Relaxed structures from a DFT study of these cases:
- a regular Si-Si bond with added 2 F near the interface of SiO2 on Si(001) (model 2)
- a regular Si-Si bond near the interface of SiO2 on Si(001) (model 2)

They can include metastable forms and reference structures, such as a clean host or a free molecule. Learned potentials proposed many of the starting structures, and made any amorphous part.

A periodic cell (F2H6O84Si167, charge +1, net moment 1 μB), relaxed in HSE06:
259
Lattice="12.1738 0 0 0 12.1738 0 0.0833 -0.0539 29.9199" pbc="T T T"
H 12.079 8.151 0.069
Si 9.033 6.953 0.251
Si 7.026 10.752 0.55
Si 4.085 5.247 0.682
O 7.815 7.933 0.696
Si 0.919 0.412 0.838
O 8.572 5.58 0.968
Si 10.038 3.014 1.107
O 3.847 6.793 1.082
Si 11.129 7.752 1.118
H 3.513 1.226 1.154
Si 4.899 1.755 1.237
Si 12.17 4.105 1.234
O 2.028 11.431 1.168
Si 10.9 11.646 1.282
O 2.961 9.098 1.902
Si 7.289 8.853 1.961
Si 6.137 0.051 2.221
Si 1.109 2.342 2.304
Si 8.714 4.588 2.257
Si 4.721 3.755 2.379
Si 3.516 7.65 2.426
Si 9.902 1.153 2.493
Si 12.023 6.067 2.485
Si 10.972 9.656 2.482
Si 2.495 10.562 2.466
Si 6.716 4.268 3.548
Si 5.563 8.004 3.514
Si 7.911 0.663 3.644
Si 9.008 9.193 3.632
Si 4.34 11.493 3.615
Si 2.936 3.002 3.679
Si 1.768 6.676 3.711
Si 10.248 5.457 3.841
Si 0.615 10.222 3.835
Si 11.626 1.818 3.879
Si 6.105 6.126 4.898
Si 3.656 1.159 4.968
Si 7.285 2.475 4.998
Si 2.366 4.833 5.046
Si 9.609 7.354 5.05
Si 4.912 9.711 5.017
Si 8.466 10.997 5.023
Si 0.023 12.107 5.123
Si 10.948 3.653 5.166
Si 1.192 8.427 5.17
Si 5.46 1.824 6.344
Si 4.263 5.475 6.3
Si 1.869 0.563 6.404
Si 9.088 3.03 6.429
Si 7.828 6.702 6.405
Si 11.471 7.889 6.432
Si 3.073 9.091 6.393
Si 6.676 10.353 6.399
Si 10.312 11.541 6.397
Si 0.595 4.271 6.484
Si 6.062 0.002 7.724
Si 4.852 3.654 7.704
Si 3.644 7.267 7.728
Si 9.717 1.188 7.758
Si 1.227 2.395 7.758
Si 8.475 4.871 7.76
Si 12.113 6.09 7.809
Si 7.249 8.528 7.763
Si 10.906 9.732 7.774
Si 2.448 10.916 7.754
Si 7.894 0.555 9.085
Si 11.567 1.778 9.107
Si 3.038 3.037 9.104
Si 6.657 4.24 9.106
Si 10.295 5.458 9.146
Si 1.799 6.721 9.107
Si 5.422 7.916 9.107
Si 9.08 9.116 9.116
Si 0.59 10.338 9.097
Si 4.25 11.57 9.095
Si 7.256 2.359 10.415
Si 10.919 3.595 10.448
Si 2.405 4.878 10.434
Si 6.064 6.099 10.438
Si 3.63 1.196 10.472
Si 9.698 7.313 10.475
Si 1.185 8.543 10.488
Si 4.826 9.759 10.454
Si 8.492 10.931 10.485
Si 12.177 12.135 10.498
Si 5.463 1.761 11.82
Si 9.082 2.912 11.752
Si 0.572 4.261 11.778
Si 4.239 5.483 11.779
Si 7.871 6.725 11.81
Si 11.515 7.941 11.846
Si 2.998 9.211 11.831
Si 6.642 10.344 11.809
Si 10.351 11.489 11.846
Si 1.83 0.581 11.878
Si 8.434 4.78 12.986
Si 1.208 2.464 13.142
Si 4.876 3.631 13.098
Si 12.069 6.068 13.126
Si 3.648 7.359 13.078
Si 9.697 1.117 13.17
Si 7.329 8.576 13.202
Si 6.008 12.105 13.227
Si 10.969 9.727 13.32
Si 2.424 10.961 13.348
Si 1.779 6.751 14.343
Si 11.543 1.828 14.445
Si 10.172 5.387 14.371
Si 7.86 0.489 14.532
Si 3.089 3.005 14.462
Si 6.688 4.24 14.452
Si 5.46 7.948 14.47
Si 9.089 9.287 14.679
Si 0.58 10.416 14.774
Si 4.27 11.501 14.755
Si 8.791 7.061 15.208
Si 2.728 5.04 15.57
Si 7.328 2.392 15.739
Si 10.711 3.586 15.747
Si 6.206 6.143 15.745
Si 1.43 8.46 15.92
Si 3.654 1.284 15.975
Si 12.126 0.217 16.05
Si 4.961 9.583 16.113
Si 8.49 11.052 16.162
O 7.689 6.65 16.386
O 11.898 4.082 16.778
F 10.918 6.587 16.82
Si 4.256 6.01 17.072
Si 5.581 1.969 17.155
Si 9.171 2.57 17.167
Si 1.223 4.437 17.16
Si 10.07 0.324 17.264
Si 3.385 8.252 17.315
Si 1.826 0.861 17.394
Si 12.165 7.393 17.359
Si 6.825 9.99 17.55
O 5.518 3.391 17.958
F 0.865 6.047 18.013
H 2.197 11.825 18.17
O 6.006 0.861 18.252
O 8.958 3.356 18.609
Si 1.809 2.878 18.734
Si 4.481 4.347 18.738
O 11.652 8.075 18.677
O 3.015 8.493 18.901
Si 6.035 11.623 19.024
O 10.143 10.138 19.056
O 3.281 3.357 19.234
O 9.038 7.849 19.317
Si 7.49 8.439 19.322
Si 10.544 11.672 19.39
O 6.407 7.232 19.521
Si 10.422 8.649 19.563
O 4.551 11.367 19.625
O 12.111 11.788 19.832
O 0.759 3.035 19.941
O 5.139 4.979 20.055
Si 8.943 3.183 20.225
O 7.068 11.716 20.265
Si 3.012 8.308 20.521
H 7.398 9.271 20.54
O 7.992 1.944 20.606
Si 5.547 6.425 20.649
O 10.451 2.842 20.689
O 9.659 12.114 20.668
O 2.362 0.021 20.812
O 8.372 4.467 21.032
O 4.181 7.258 20.954
O 1.527 7.87 20.994
O 11.06 8.686 21.029
Si 3.691 11.269 20.988
Si 8.16 0.409 21.069
Si 11.967 2.772 21.209
O 3.297 9.725 21.212
Si 0.785 12.124 21.184
O 0.216 1.33 21.792
O 11.753 6.39 21.846
Si 0.104 7.913 21.782
O 6.467 6.058 21.931
O 4.579 11.719 22.243
Si 7.429 4.8 22.328
O 0.64 10.969 22.269
O 12.166 3.85 22.364
H 7.975 0.24 22.509
O 6.6 3.466 22.736
Si 12.004 5.308 23.009
O 0.198 8.645 23.225
O 8.305 5.208 23.624
Si 0.08 10.228 23.578
O 5.033 1.583 23.728
O 1.187 5.756 23.727
Si 4.647 0.025 23.782
O 10.737 10.739 23.805
Si 6.155 2.672 24.08
O 10.84 5.384 24.103
O 3.198 11.956 24.454
O 5.758 11.403 24.62
Si 9.467 4.806 24.682
O 7.398 1.905 24.789
O 9.633 3.197 24.783
O 8.237 10.639 24.798
O 1.006 10.562 24.859
O 3.255 5.211 25.031
O 5.618 6.36 24.954
O 6.353 8.881 24.968
Si 9.755 11.102 25.041
O 5.511 3.749 25.08
O 9.694 0.547 25.219
Si 1.675 5.394 25.212
Si 8.881 1.93 25.449
Si 6.755 10.392 25.366
Si 4.765 5.1 25.505
Si 2.42 11.021 25.511
O 0.99 3.975 25.629
Si 6.053 7.602 25.89
O 3.32 9.736 25.895
O 9.204 5.46 26.134
O 1.289 6.616 26.205
O 10.341 10.198 26.239
O 2.91 2.463 26.598
O 0.451 1.56 26.845
Si 1.375 2.913 26.797
O 7.367 7.234 26.751
O 4.848 7.912 26.915
O 2.164 11.783 26.905
O 8.771 2.211 27.03
O 6.674 10.55 26.992
O 4.756 5.162 27.118
H 3.618 2.649 27.22
Si 8.266 6.025 27.322
Si 3.734 9.004 27.287
O 12.026 8.505 27.505
Si 1.097 7.433 27.593
Si 11.144 9.879 27.591
Si 0.91 0.238 27.696
O 7.305 4.808 27.807
O 2.429 8.3 27.923
O 12.03 11.204 27.876
O 5.416 2.917 28.105
O 1.121 3.703 28.166
Si 5.766 4.506 28.175
O 5.485 0.289 28.282
O 4.43 10.041 28.329
Si 5.833 10.868 28.369
O 9.289 0.156 28.523
Si 8.866 1.717 28.55
O 9.129 6.601 28.566
O 0.921 6.29 28.741
O 10.015 9.796 28.772
Si 5.847 1.667 29.054
O 1.265 0.748 29.193
O 7.441 1.803 29.297
Si 1.29 4.798 29.315
O 9.847 2.656 29.42
O 5.463 5.125 29.624
Si 9.396 11.094 29.599
O 2.853 4.721 29.785

A periodic cell (F2H6O84Si167), relaxed in HSE06:
259
Lattice="12.1738 0 0 0 12.1738 0 0.0833 -0.0539 29.9199" pbc="T T T"
H 12.088 8.159 0.075
Si 9.041 6.941 0.225
Si 7.033 10.746 0.552
Si 4.1 5.241 0.678
O 7.825 7.92 0.684
Si 0.922 0.409 0.85
O 8.587 5.567 0.945
H 3.523 1.222 1.135
Si 10.049 3.008 1.117
O 3.856 6.785 1.083
Si 11.131 7.746 1.113
Si 4.909 1.75 1.233
Si 0.008 4.099 1.246
O 2.03 11.424 1.172
Si 10.902 11.641 1.29
O 2.962 9.088 1.904
Si 7.298 8.838 1.953
Si 6.138 0.043 2.225
Si 8.719 4.586 2.249
Si 1.114 2.334 2.319
Si 4.726 3.747 2.379
Si 3.521 7.642 2.429
Si 9.902 1.146 2.501
Si 12.026 6.065 2.487
Si 10.972 9.646 2.483
Si 2.496 10.553 2.471
Si 6.721 4.262 3.546
Si 5.568 7.996 3.517
Si 9.009 9.183 3.632
Si 4.339 11.485 3.621
Si 7.91 0.656 3.651
Si 2.944 2.995 3.686
Si 1.773 6.667 3.714
Si 10.249 5.453 3.838
Si 0.615 10.211 3.839
Si 11.625 1.81 3.888
Si 6.104 6.114 4.901
Si 3.656 1.15 4.978
Si 7.283 2.469 5.003
Si 4.915 9.704 5.025
Si 8.466 10.987 5.026
Si 2.366 4.824 5.054
Si 9.608 7.344 5.053
Si 0.021 12.097 5.13
Si 10.944 3.648 5.169
Si 1.195 8.416 5.174
Si 4.263 5.462 6.31
Si 1.866 0.552 6.413
Si 5.459 1.816 6.355
Si 9.086 3.023 6.434
Si 7.827 6.689 6.407
Si 11.472 7.875 6.433
Si 3.076 9.077 6.401
Si 6.679 10.348 6.41
Si 10.31 11.532 6.404
Si 0.592 4.258 6.488
Si 6.069 -0.001 7.74
Si 4.842 3.64 7.72
Si 3.646 7.253 7.741
Si 9.717 1.183 7.765
Si 1.22 2.383 7.77
Si 8.468 4.86 7.768
Si 12.111 6.075 7.814
Si 7.243 8.512 7.765
Si 10.903 9.716 7.773
Si 2.443 10.902 7.758
Si 7.9 0.568 9.105
Si 11.562 1.766 9.125
Si 3.026 3.018 9.124
Si 6.65 4.231 9.119
Si 1.797 6.7 9.116
Si 5.426 7.898 9.124
Si 9.077 9.096 9.11
Si 0.583 10.317 9.102
Si 4.248 11.553 9.094
Si 10.292 5.442 9.151
Si 3.624 1.165 10.479
Si 7.263 2.374 10.453
Si 10.922 3.589 10.471
Si 2.392 4.862 10.457
Si 6.051 6.077 10.466
Si 9.696 7.297 10.477
Si 1.175 8.52 10.492
Si 4.81 9.742 10.461
Si 8.498 10.917 10.47
Si 12.168 12.111 10.506
Si 5.451 1.753 11.825
Si 9.09 2.945 11.805
Si 0.564 4.253 11.817
Si 4.221 5.469 11.809
Si 7.874 6.702 11.817
Si 2.985 9.178 11.842
Si 6.637 10.363 11.785
Si 1.828 0.527 11.884
Si 11.506 7.911 11.851
Si 10.337 11.458 11.851
Si 1.223 2.417 13.125
Si 4.855 3.609 13.114
Si 8.474 4.815 13.081
Si 3.593 7.33 13.115
Si 7.267 8.584 13.126
Si 9.67 1.088 13.167
Si 12.061 6.07 13.178
Si 6.005 12.104 13.234
Si 10.945 9.682 13.324
Si 2.391 10.897 13.375
Si 11.562 1.72 14.384
Si 6.683 4.208 14.449
Si 1.75 6.738 14.427
Si 5.44 7.948 14.425
Si 3.068 3.002 14.476
Si 10.217 5.398 14.516
Si 7.843 0.489 14.571
Si 9.021 9.176 14.601
Si 4.262 11.476 14.737
Si 0.559 10.283 14.822
Si 10.91 3.492 15.711
Si 2.515 4.946 15.656
Si 6.159 6.129 15.676
Si 9.104 7.11 15.724
Si 7.379 2.421 15.803
Si 3.665 1.258 15.949
Si 12.146 0.124 15.99
Si 1.316 8.356 16.105
Si 4.962 9.568 16.08
Si 8.486 10.967 16.125
O 7.642 6.613 16.286
Si 0.572 4.331 16.83
Si 4.176 6.024 16.992
F 9.887 7.495 17.06
Si 10.105 0.239 17.203
Si 5.573 1.974 17.17
Si 9.319 2.535 17.157
Si 1.798 0.869 17.327
O 11.886 5.665 17.313
Si 3.384 8.29 17.304
Si 6.806 9.95 17.54
Si 0.311 7.064 17.832
O 5.343 3.331 18.035
O 6.083 0.85 18.218
H 2.169 11.892 18.187
Si 1.485 2.97 18.467
O 9.114 3.277 18.625
Si 4.29 4.398 18.646
F 1.6 6.534 18.648
O 2.922 3.58 18.948
O 11.515 7.645 18.948
O 3.186 8.668 18.902
O 10.425 10.023 18.89
Si 6.044 11.613 18.99
Si 10.639 11.574 19.306
Si 7.34 8.426 19.405
O 6.378 7.1 19.484
O 8.916 8.024 19.621
Si 10.426 8.598 19.634
O 4.558 11.449 19.612
O 0.535 2.97 19.774
O 12.16 11.822 19.841
O 4.889 4.957 20.036
Si 8.948 3.116 20.231
O 7.078 11.637 20.235
O 8.015 1.844 20.541
Si 3.061 8.402 20.504
Si 5.447 6.359 20.61
H 6.956 9.227 20.585
O 9.672 11.951 20.551
O 2.399 0.063 20.835
O 10.379 2.818 20.903
Si 8.21 0.31 20.999
O 8.281 4.401 20.961
O 4.168 7.297 20.962
O 1.55 8.054 20.977
Si 3.737 11.33 20.992
O 11.069 8.832 21.097
Si 0.822 0.003 21.192
Si 11.958 2.797 21.18
O 3.396 9.784 21.256
O 0.278 1.393 21.802
O 11.811 6.498 21.835
Si 0.138 8.029 21.775
O 6.365 5.952 21.889
O 0.113 3.949 22.237
O 4.629 11.807 22.242
Si 7.378 4.741 22.276
O 0.668 11.048 22.307
H 8.076 0.154 22.448
O 6.598 3.391 22.731
Si 12.036 5.363 22.945
O 0.253 8.704 23.251
O 8.275 5.181 23.556
Si 0.098 10.281 23.591
Si 4.65 0.043 23.797
O 4.993 1.608 23.83
O 1.176 5.792 23.753
O 10.744 10.768 23.811
O 10.821 5.357 23.994
Si 6.157 2.668 24.11
O 3.202 11.934 24.451
Si 9.453 4.807 24.608
O 5.765 11.418 24.633
O 7.392 1.894 24.826
O 9.62 3.2 24.763
O 8.246 10.649 24.814
O 0.987 10.611 24.904
O 3.251 5.188 25.037
O 5.588 6.395 24.951
O 6.351 8.9 24.972
Si 9.765 11.114 25.048
O 5.559 3.794 25.086
O 9.702 0.556 25.24
Si 1.671 5.394 25.218
Si 6.761 10.407 25.372
Si 8.887 1.94 25.454
Si 4.766 5.118 25.503
Si 2.421 11.032 25.528
O 0.979 3.977 25.634
Si 6.049 7.622 25.891
O 3.304 9.736 25.916
O 9.195 5.482 26.062
O 1.31 6.607 26.233
O 10.352 10.205 26.245
O 2.908 2.474 26.61
O 7.369 7.242 26.737
Si 1.371 2.92 26.802
O 0.453 1.562 26.857
O 4.86 7.933 26.936
O 2.19 11.805 26.925
O 8.804 2.233 27.038
O 6.68 10.553 27
O 4.761 5.178 27.119
H 3.611 2.672 27.233
Si 8.277 6.027 27.28
Si 3.735 9.014 27.306
O 12.039 8.505 27.515
Si 1.11 7.432 27.612
Si 11.158 9.882 27.593
Si 0.922 0.243 27.707
O 7.316 4.813 27.779
O 12.05 11.202 27.884
O 2.44 8.299 27.952
O 5.428 2.926 28.101
O 1.115 3.709 28.171
Si 5.78 4.516 28.163
O 5.502 0.298 28.285
O 4.43 10.058 28.342
Si 5.84 10.875 28.375
O 9.294 0.159 28.525
O 9.14 6.59 28.536
Si 8.883 1.724 28.551
O 0.928 6.292 28.766
O 10.026 9.799 28.774
Si 5.863 1.679 29.053
O 1.266 0.754 29.207
O 7.456 1.819 29.294
Si 1.3 4.797 29.326
O 9.869 2.651 29.429
O 5.48 5.127 29.619
Si 9.403 11.095 29.6
O 2.868 4.714 29.779

A periodic cell (H6O84Si167), relaxed in r2SCAN:
257
Lattice="12.1738 0 0 0 12.1738 0 0.0833 -0.0539 29.9199" pbc="T T T"
H 12.105 8.178 0.056
Si 9.057 6.964 0.232
Si 7.019 10.756 0.543
Si 4.078 5.248 0.674
O 7.836 7.949 0.671
Si 0.925 0.416 0.812
O 8.583 5.592 0.947
H 3.514 1.23 1.118
Si 10.042 3.017 1.09
O 3.822 6.798 1.06
Si 11.153 7.766 1.101
O 2.031 11.429 1.144
Si 4.898 1.762 1.222
Si 0.004 4.107 1.222
Si 10.899 11.653 1.256
Si 7.298 8.855 1.948
O 2.964 9.106 1.887
Si 6.135 0.06 2.216
Si 8.716 4.595 2.24
Si 1.116 2.342 2.295
Si 4.717 3.761 2.372
Si 3.516 7.655 2.416
Si 9.906 1.157 2.48
Si 12.038 6.075 2.469
Si 10.98 9.668 2.468
Si 2.497 10.572 2.457
Si 6.719 4.276 3.534
Si 5.567 8.005 3.503
Si 7.917 0.669 3.638
Si 9.017 9.199 3.624
Si 4.339 11.502 3.615
Si 2.937 3.009 3.68
Si 1.776 6.684 3.71
Si 10.257 5.464 3.827
Si 0.62 10.235 3.831
Si 11.632 1.82 3.875
Si 6.108 6.13 4.891
Si 3.659 1.168 4.975
Si 7.293 2.485 4.992
Si 9.621 7.359 5.046
Si 4.921 9.718 5.014
Si 8.476 11.003 5.022
Si 2.371 4.843 5.05
Si 0.032 12.116 5.134
Si 10.957 3.662 5.161
Si 1.201 8.441 5.17
Si 5.469 1.837 6.346
Si 4.269 5.487 6.304
Si 1.879 0.571 6.422
Si 9.096 3.042 6.429
Si 7.834 6.706 6.397
Si 11.482 7.9 6.436
Si 3.084 9.105 6.401
Si 6.686 10.365 6.404
Si 10.318 11.55 6.409
Si 0.6 4.279 6.489
Si 6.074 0.019 7.735
Si 4.859 3.667 7.709
Si 3.655 7.281 7.737
Si 9.72 1.203 7.768
Si 1.234 2.408 7.774
Si 8.483 4.884 7.764
Si 12.125 6.101 7.819
Si 7.258 8.529 7.76
Si 10.921 9.74 7.788
Si 2.47 10.928 7.779
Si 7.897 0.587 9.108
Si 11.569 1.787 9.123
Si 3.05 3.049 9.118
Si 6.662 4.261 9.114
Si 1.815 6.73 9.122
Si 5.436 7.93 9.119
Si 9.087 9.11 9.116
Si 0.61 10.345 9.121
Si 4.277 11.588 9.128
Si 10.302 5.474 9.156
Si 3.641 1.218 10.504
Si 7.249 2.398 10.45
Si 10.928 3.613 10.462
Si 2.428 4.89 10.452
Si 6.072 6.116 10.457
Si 9.723 7.326 10.504
Si 1.215 8.55 10.516
Si 4.856 9.768 10.488
Si 8.495 10.931 10.471
Si 12.186 12.146 10.518
Si 9.083 2.96 11.779
Si 0.591 4.266 11.784
Si 4.255 5.509 11.811
Si 7.879 6.744 11.829
Si 6.677 10.369 11.849
Si 10.342 11.461 11.829
Si 1.837 0.597 11.908
Si 5.454 1.815 11.877
Si 11.549 7.946 11.881
Si 3.033 9.22 11.87
Si 8.45 4.827 13.044
Si 9.642 1.084 13.114
Si 3.698 7.374 13.132
Si 1.208 2.483 13.169
Si 4.862 3.691 13.185
Si 12.15 6.074 13.151
Si 7.365 8.606 13.23
Si 10.992 9.738 13.348
Si 5.984 12.13 13.258
Si 2.41 10.965 13.376
Si 11.488 1.748 14.344
Si 10.228 5.432 14.389
Si 1.837 6.782 14.4
Si 7.846 0.482 14.547
Si 3.042 3.113 14.544
Si 6.72 4.278 14.524
Si 5.532 7.975 14.517
Si 9.162 9.155 14.726
Si 0.596 10.385 14.827
Si 4.231 11.545 14.782
Si 10.711 3.511 15.631
Si 7.321 2.385 15.784
Si 2.679 5.109 15.757
Si 6.424 6.23 15.825
Si 9.485 7.081 15.867
Si 12.12 0.236 16.017
Si 3.603 1.35 15.991
Si 1.192 8.363 16.029
Si 4.873 9.6 16.118
Si 8.49 10.988 16.134
O 12.114 3.782 16.411
O 7.945 6.655 16.439
Si 4.36 6.116 17.066
Si 11.662 7.02 17.119
Si 10.064 0.287 17.224
Si 5.531 1.991 17.183
Si 9.207 2.552 17.156
Si 0.811 4.935 17.19
Si 3.263 8.253 17.33
Si 1.699 1.183 17.363
Si 6.765 10.003 17.534
O 5.458 3.399 18.002
H 2.062 0.114 18.329
O 5.936 0.882 18.296
O 9.022 3.349 18.605
Si 1.595 3.294 18.668
Si 4.46 4.462 18.701
O 11.465 7.485 18.683
O 10.536 9.973 18.776
O 3.036 8.524 18.943
Si 5.972 11.617 19.015
O 3.119 3.651 19.117
O 8.963 7.968 19.349
Si 7.406 8.486 19.34
Si 10.618 11.525 19.267
Si 10.487 8.508 19.449
O 6.397 7.209 19.513
O 4.489 11.305 19.604
O 12.121 11.82 19.827
O 0.765 3.109 20.04
O 5.129 4.966 20.08
Si 8.968 3.109 20.211
O 6.958 11.685 20.298
O 8.07 1.814 20.529
O 9.591 11.782 20.503
Si 3.02 8.297 20.55
H 7.233 9.284 20.572
O 10.454 2.765 20.727
Si 5.549 6.411 20.657
O 2.368 0.021 20.855
O 11.114 8.671 20.924
Si 8.191 0.271 20.993
O 8.358 4.378 21.02
O 4.202 7.264 20.997
O 1.547 7.808 21.015
Si 3.677 11.244 20.997
Si 0.784 12.124 21.185
Si 11.966 2.762 21.263
O 3.267 9.71 21.279
Si 0.096 7.878 21.739
O 0.226 1.317 21.836
O 11.718 6.361 21.837
O 6.491 6.037 21.929
O 0.623 10.941 22.246
O 4.606 11.711 22.227
Si 7.427 4.757 22.308
H 8.106 0.145 22.449
O 12.092 3.816 22.459
O 6.584 3.43 22.724
Si 11.98 5.309 23.024
O 0.151 8.611 23.193
Si 12.23 10.195 23.544
O 8.308 5.166 23.606
O 1.186 5.76 23.711
Si 4.63 0.01 23.767
O 5.007 1.573 23.755
O 10.716 10.724 23.78
Si 6.153 2.648 24.078
O 10.839 5.426 24.146
O 3.165 11.925 24.409
O 5.726 11.397 24.641
Si 9.469 4.794 24.676
O 7.406 1.876 24.771
O 9.654 3.183 24.77
O 0.977 10.517 24.844
O 8.22 10.652 24.781
O 3.269 5.192 25.005
O 5.633 6.349 24.953
O 6.348 8.876 24.963
Si 9.746 11.092 25.023
O 5.539 3.736 25.094
O 9.71 0.536 25.226
Si 1.687 5.388 25.188
Si 8.89 1.92 25.433
Si 6.745 10.39 25.361
Si 4.777 5.087 25.498
Si 2.397 10.989 25.474
O 0.998 3.97 25.609
Si 6.054 7.598 25.889
O 3.312 9.712 25.866
O 9.183 5.436 26.13
O 1.316 6.611 26.192
O 10.322 10.175 26.22
O 2.918 2.453 26.593
O 0.453 1.549 26.812
Si 1.379 2.905 26.777
O 7.367 7.239 26.759
O 4.844 7.906 26.915
O 2.157 11.757 26.874
O 8.764 2.221 27.014
O 6.685 10.537 26.992
O 4.748 5.162 27.114
H 3.625 2.655 27.217
Si 8.266 6.022 27.32
Si 3.727 9.002 27.272
O 12.02 8.492 27.483
Si 1.099 7.427 27.578
Si 11.135 9.867 27.57
Si 0.908 0.226 27.666
O 7.306 4.808 27.819
O 2.423 8.306 27.924
O 12.018 11.199 27.853
O 5.417 2.92 28.095
O 1.109 3.689 28.15
Si 5.763 4.51 28.174
O 5.495 0.295 28.262
O 4.416 10.055 28.305
Si 5.83 10.869 28.358
O 9.282 0.15 28.49
Si 8.869 1.718 28.531
O 9.153 6.603 28.547
O 0.917 6.28 28.726
O 10.007 9.785 28.758
Si 5.854 1.671 29.046
O 1.274 0.743 29.162
O 7.449 1.814 29.292
Si 1.291 4.787 29.298
O 9.865 2.651 29.398
O 5.466 5.136 29.624
Si 9.389 11.092 29.578
O 2.863 4.709 29.748
